Relaxed structures from a DFT study of cyclo[C(CH2CH3)CH2CH2CH2CH] adsorbed on Ru(10-11)

They can include metastable forms and reference structures, such as a clean host or a free molecule. Learned potentials proposed many of the starting structures, and made any amorphous part.

A slab (C7H12Ru56), relaxed in rev-vdW-DF2 with the first 28 atoms held:
75
Lattice="9.7555 0 0 -4.8777 9.4871 0 0 0 25" pbc="T T F"
Ru 3.493 0 6
Ru 8.371 1.355 6
Ru 3.493 2.711 6
Ru -1.385 4.066 6
Ru 3.493 5.421 6
Ru -1.385 6.777 6
Ru 3.493 8.132 6
Ru 0.866 0 6.343
Ru 5.743 1.355 6.343
Ru 0.866 2.711 6.343
Ru 5.744 4.066 6.343
Ru 0.866 5.421 6.343
Ru 5.744 6.777 6.343
Ru 0.866 8.132 6.343
Ru 7.241 0 8.058
Ru 2.363 1.355 8.058
Ru 7.241 2.711 8.058
Ru 2.363 4.066 8.058
Ru -2.515 5.421 8.058
Ru 2.363 6.777 8.058
Ru -2.515 8.132 8.058
Ru 4.614 0 8.401
Ru -0.264 1.355 8.401
Ru 4.614 2.711 8.401
Ru -0.264 4.066 8.401
Ru 4.614 5.421 8.401
Ru -0.264 6.777 8.401
Ru 4.614 8.132 8.401
Ru 1.228 2.722 10.139
Ru 1.224 0.011 10.156
Ru 6.104 1.367 10.161
Ru 6.108 4.072 10.178
Ru 1.221 5.423 10.152
Ru 6.096 6.782 10.159
Ru 1.217 8.141 10.153
Ru 8.343 0.005 10.494
Ru 3.486 1.363 10.484
Ru 8.352 2.704 10.47
Ru 3.49 4.076 10.482
Ru -1.418 5.418 10.496
Ru 3.472 6.792 10.483
Ru -1.408 8.131 10.488
Ru 0.154 1.357 12.129
Ru 0.137 4.075 12.126
Ru 5.013 5.449 12.144
Ru 0.126 6.777 12.142
Ru 5.006 8.148 12.145
Ru 0.125 9.482 12.141
Ru 4.982 2.717 12.159
Ru 2.349 0.008 12.43
Ru 2.337 2.721 12.41
Ru 2.339 5.429 12.413
Ru -2.529 6.815 12.431
Ru 2.338 8.125 12.426
Ru 7.246 1.319 12.475
Ru 7.259 4.077 12.571
C 7.575 2.684 14.289
H 4.756 2.98 14.251
H 7.006 1.679 14.363
H 4.522 5.566 14.438
H -0.004 2.323 14.578
C 6.741 3.819 14.668
H -0.233 4.748 14.686
C 5.29 3.602 15.033
C -0.892 2.721 15.104
C 4.486 4.863 15.301
H -2.305 5.775 15.422
C -0.75 4.198 15.497
H 3.426 4.633 15.487
C -2.199 4.696 15.621
H 5.257 2.947 15.929
H -1.04 2.089 16.002
H 4.881 5.418 16.166
H -0.163 4.343 16.416
H 7.181 4.519 16.65

A slab (C7H12Ru56), relaxed in rev-vdW-DF2 with the first 28 atoms held:
75
Lattice="9.7555 0 0 -4.8777 9.4871 0 0 0 25" pbc="T T F"
Ru 3.493 0 6
Ru 8.371 1.355 6
Ru 3.493 2.711 6
Ru -1.385 4.066 6
Ru 3.493 5.421 6
Ru -1.385 6.777 6
Ru 3.493 8.132 6
Ru 0.866 0 6.343
Ru 5.743 1.355 6.343
Ru 0.866 2.711 6.343
Ru 5.744 4.066 6.343
Ru 0.866 5.421 6.343
Ru 5.744 6.777 6.343
Ru 0.866 8.132 6.343
Ru 7.241 0 8.058
Ru 2.363 1.355 8.058
Ru 7.241 2.711 8.058
Ru 2.363 4.066 8.058
Ru -2.515 5.421 8.058
Ru 2.363 6.777 8.058
Ru -2.515 8.132 8.058
Ru 4.614 0 8.401
Ru -0.264 1.355 8.401
Ru 4.614 2.711 8.401
Ru -0.264 4.066 8.401
Ru 4.614 5.421 8.401
Ru -0.264 6.777 8.401
Ru 4.614 8.132 8.401
Ru 6.105 4.078 10.135
Ru 6.107 6.774 10.147
Ru 1.218 0.01 10.153
Ru 6.109 1.373 10.154
Ru 1.226 2.723 10.156
Ru 1.229 5.415 10.165
Ru 1.217 8.137 10.158
Ru 8.345 0.009 10.486
Ru 3.479 1.356 10.482
Ru 8.346 2.736 10.502
Ru 3.491 4.068 10.483
Ru -1.392 5.431 10.478
Ru 3.471 6.787 10.482
Ru -1.405 8.138 10.488
Ru 5.005 0.006 12.143
Ru 0.146 1.343 12.128
Ru 4.996 2.722 12.141
Ru 5.026 5.412 12.142
Ru 0.146 6.797 12.136
Ru 5.008 8.134 12.143
Ru 0.143 4.075 12.209
Ru 2.346 0.004 12.425
Ru 7.234 1.343 12.442
Ru 2.372 2.708 12.428
Ru 2.388 5.433 12.43
Ru -2.551 6.806 12.426
Ru 2.353 8.131 12.425
Ru 7.248 4.075 12.576
H -0.164 3.529 14.238
H 7.92 1.521 14.281
C -1.048 4.23 14.254
H -0.301 6.323 14.503
H -2.76 6.539 14.593
C 7.44 3.621 14.666
C 7.35 2.159 15.039
C -0.86 5.527 15.035
H 6.3 1.827 15.067
H 5.644 4.691 15.368
C -2.284 5.943 15.415
C 6.721 4.614 15.585
H -0.272 5.294 15.945
H -0.637 2.08 16.321
H -2.328 6.594 16.301
C 8.058 1.789 16.354
H 8.007 0.704 16.521
H 6.82 4.271 16.633
H 7.586 2.289 17.212

A slab (C7H12Ru56), relaxed in rev-vdW-DF2 with the first 28 atoms held:
75
Lattice="9.7555 0 0 -4.8777 9.4871 0 0 0 25" pbc="T T F"
Ru 3.493 0 6
Ru 8.371 1.355 6
Ru 3.493 2.711 6
Ru -1.385 4.066 6
Ru 3.493 5.421 6
Ru -1.385 6.777 6
Ru 3.493 8.132 6
Ru 0.866 0 6.343
Ru 5.743 1.355 6.343
Ru 0.866 2.711 6.343
Ru 5.744 4.066 6.343
Ru 0.866 5.421 6.343
Ru 5.744 6.777 6.343
Ru 0.866 8.132 6.343
Ru 7.241 0 8.058
Ru 2.363 1.355 8.058
Ru 7.241 2.711 8.058
Ru 2.363 4.066 8.058
Ru -2.515 5.421 8.058
Ru 2.363 6.777 8.058
Ru -2.515 8.132 8.058
Ru 4.614 0 8.401
Ru -0.264 1.355 8.401
Ru 4.614 2.711 8.401
Ru -0.264 4.066 8.401
Ru 4.614 5.421 8.401
Ru -0.264 6.777 8.401
Ru 4.614 8.132 8.401
Ru 1.225 2.723 10.142
Ru 1.23 5.419 10.149
Ru 1.231 0.018 10.155
Ru 6.103 1.37 10.157
Ru 6.104 4.061 10.164
Ru 6.095 6.782 10.158
Ru 1.217 8.143 10.152
Ru 8.356 0.002 10.483
Ru 3.47 1.378 10.496
Ru -1.386 2.713 10.487
Ru 3.482 4.075 10.476
Ru -1.405 5.43 10.481
Ru 3.471 6.785 10.487
Ru -1.41 8.14 10.488
Ru 0.14 4.068 12.147
Ru 5.023 5.44 12.135
Ru 0.128 6.782 12.144
Ru 5.006 8.134 12.14
Ru 0.139 9.476 12.131
Ru 0.124 1.368 12.151
Ru 5.004 2.716 12.197
Ru 7.238 1.356 12.423
Ru 7.255 4.074 12.429
Ru 2.332 5.452 12.428
Ru -2.526 6.777 12.426
Ru 2.343 8.139 12.422
Ru -2.517 9.471 12.434
Ru 2.369 2.724 12.578
H 4.567 2.024 14.35
C 3.784 2.816 14.305
H 2.578 0.197 14.472
H 4.758 4.825 14.488
H 2.337 5.348 14.523
H 0.041 0.937 14.608
C 2.431 2.388 14.691
C 4.098 4.121 15.034
C 2.15 0.979 15.172
H 0.767 3.694 15.351
C 2.729 4.714 15.367
C 0.687 0.683 15.473
C 1.828 3.494 15.568
H -4.347 9.104 15.691
H 4.637 3.864 15.969
H 2.753 0.799 16.088
H 2.745 5.401 16.225
H 0.332 1.272 16.332
H 1.89 3.166 16.627

A slab (C7H12Ru56), relaxed in rev-vdW-DF2 with the first 28 atoms held:
75
Lattice="9.7555 0 0 -4.8777 9.4871 0 0 0 25" pbc="T T F"
Ru 3.493 0 6
Ru 8.371 1.355 6
Ru 3.493 2.711 6
Ru -1.385 4.066 6
Ru 3.493 5.421 6
Ru -1.385 6.777 6
Ru 3.493 8.132 6
Ru 0.866 0 6.343
Ru 5.743 1.355 6.343
Ru 0.866 2.711 6.343
Ru 5.744 4.066 6.343
Ru 0.866 5.421 6.343
Ru 5.744 6.777 6.343
Ru 0.866 8.132 6.343
Ru 7.241 0 8.058
Ru 2.363 1.355 8.058
Ru 7.241 2.711 8.058
Ru 2.363 4.066 8.058
Ru -2.515 5.421 8.058
Ru 2.363 6.777 8.058
Ru -2.515 8.132 8.058
Ru 4.614 0 8.401
Ru -0.264 1.355 8.401
Ru 4.614 2.711 8.401
Ru -0.264 4.066 8.401
Ru 4.614 5.421 8.401
Ru -0.264 6.777 8.401
Ru 4.614 8.132 8.401
Ru 1.227 0.012 10.146
Ru 1.217 2.712 10.142
Ru 1.215 5.429 10.149
Ru 6.107 1.363 10.182
Ru 6.097 4.074 10.154
Ru 6.1 6.787 10.152
Ru 1.227 8.138 10.16
Ru 3.503 1.357 10.498
Ru 8.341 2.719 10.484
Ru 3.475 4.071 10.487
Ru -1.411 5.418 10.487
Ru 3.468 6.78 10.494
Ru -1.387 8.149 10.488
Ru 3.47 9.477 10.471
Ru 0.115 1.358 12.139
Ru 0.14 4.059 12.144
Ru 5.008 5.447 12.14
Ru 0.109 6.749 12.136
Ru 5.022 8.147 12.131
Ru 4.99 2.754 12.163
Ru 0.136 9.48 12.195
Ru 2.331 0.012 12.42
Ru 2.315 2.707 12.414
Ru 7.247 4.122 12.42
Ru 2.334 5.413 12.421
Ru -2.539 6.795 12.426
Ru 2.383 8.083 12.452
Ru 7.244 1.411 12.55
H 4.704 2.658 14.1
C 6.265 0.215 14.153
H 0.258 9.469 14.162
H 2.662 7.785 14.413
C 6.584 1.576 14.598
H 9.119 0.022 14.811
C 5.469 2.542 14.938
C 2.237 8.7 14.945
H 5.878 3.553 15.1
H 8.503 2.252 15.443
C 8.271 0.057 15.516
C 7.726 1.493 15.614
H 1.606 8.238 15.726
H 4.109 1.143 15.923
C 4.595 2.11 16.125
H 3.805 2.852 16.307
H 3.745 9.154 16.482
H 7.31 1.676 16.623
H 5.192 2.014 17.044

A slab (C7H12Ru56), relaxed in rev-vdW-DF2 with the first 28 atoms held:
75
Lattice="9.7555 0 0 -4.8777 9.4871 0 0 0 25" pbc="T T F"
Ru 3.493 0 6
Ru 8.371 1.355 6
Ru 3.493 2.711 6
Ru -1.385 4.066 6
Ru 3.493 5.421 6
Ru -1.385 6.777 6
Ru 3.493 8.132 6
Ru 0.866 0 6.343
Ru 5.743 1.355 6.343
Ru 0.866 2.711 6.343
Ru 5.744 4.066 6.343
Ru 0.866 5.421 6.343
Ru 5.744 6.777 6.343
Ru 0.866 8.132 6.343
Ru 7.241 0 8.058
Ru 2.363 1.355 8.058
Ru 7.241 2.711 8.058
Ru 2.363 4.066 8.058
Ru -2.515 5.421 8.058
Ru 2.363 6.777 8.058
Ru -2.515 8.132 8.058
Ru 4.614 0 8.401
Ru -0.264 1.355 8.401
Ru 4.614 2.711 8.401
Ru -0.264 4.066 8.401
Ru 4.614 5.421 8.401
Ru -0.264 6.777 8.401
Ru 4.614 8.132 8.401
Ru 1.229 0.01 10.139
Ru 6.109 1.362 10.175
Ru 1.22 2.714 10.153
Ru 6.095 4.071 10.156
Ru 1.216 5.43 10.156
Ru 6.1 6.787 10.155
Ru 1.227 8.143 10.166
Ru 3.489 1.366 10.48
Ru 8.338 2.709 10.495
Ru 3.471 4.082 10.483
Ru -1.408 5.422 10.489
Ru 3.465 6.782 10.495
Ru -1.39 8.139 10.484
Ru 3.475 9.481 10.471
Ru 0.137 1.366 12.126
Ru 5.002 2.743 12.137
Ru 0.125 4.064 12.143
Ru 5.005 5.436 12.149
Ru 0.126 6.771 12.143
Ru 5.032 8.133 12.13
Ru 4.982 0.005 12.155
Ru 2.333 0.011 12.409
Ru 2.344 2.719 12.421
Ru 7.217 4.098 12.429
Ru 2.339 5.413 12.43
Ru -2.532 6.783 12.43
Ru 2.376 8.095 12.477
Ru 7.254 1.366 12.561
H 4.729 0.226 14.122
C 7.556 0.001 14.305
H 2.152 8.462 14.372
C 6.678 1.115 14.636
H 4.857 9.215 14.641
H -0.322 2.141 14.706
C 5.214 0.884 14.917
H 4.651 1.833 14.88
C 8.825 0.102 15.144
H 7.304 3.119 15.315
C 8.905 1.594 15.509
C 7.438 2.054 15.574
H 3.803 8.972 16.052
C 4.931 0.136 16.227
H 0.57 8.651 16.243
H -1.026 9.436 16.334
H -0.301 1.774 16.445
H 7.045 1.926 16.601
H 5.263 0.72 17.097
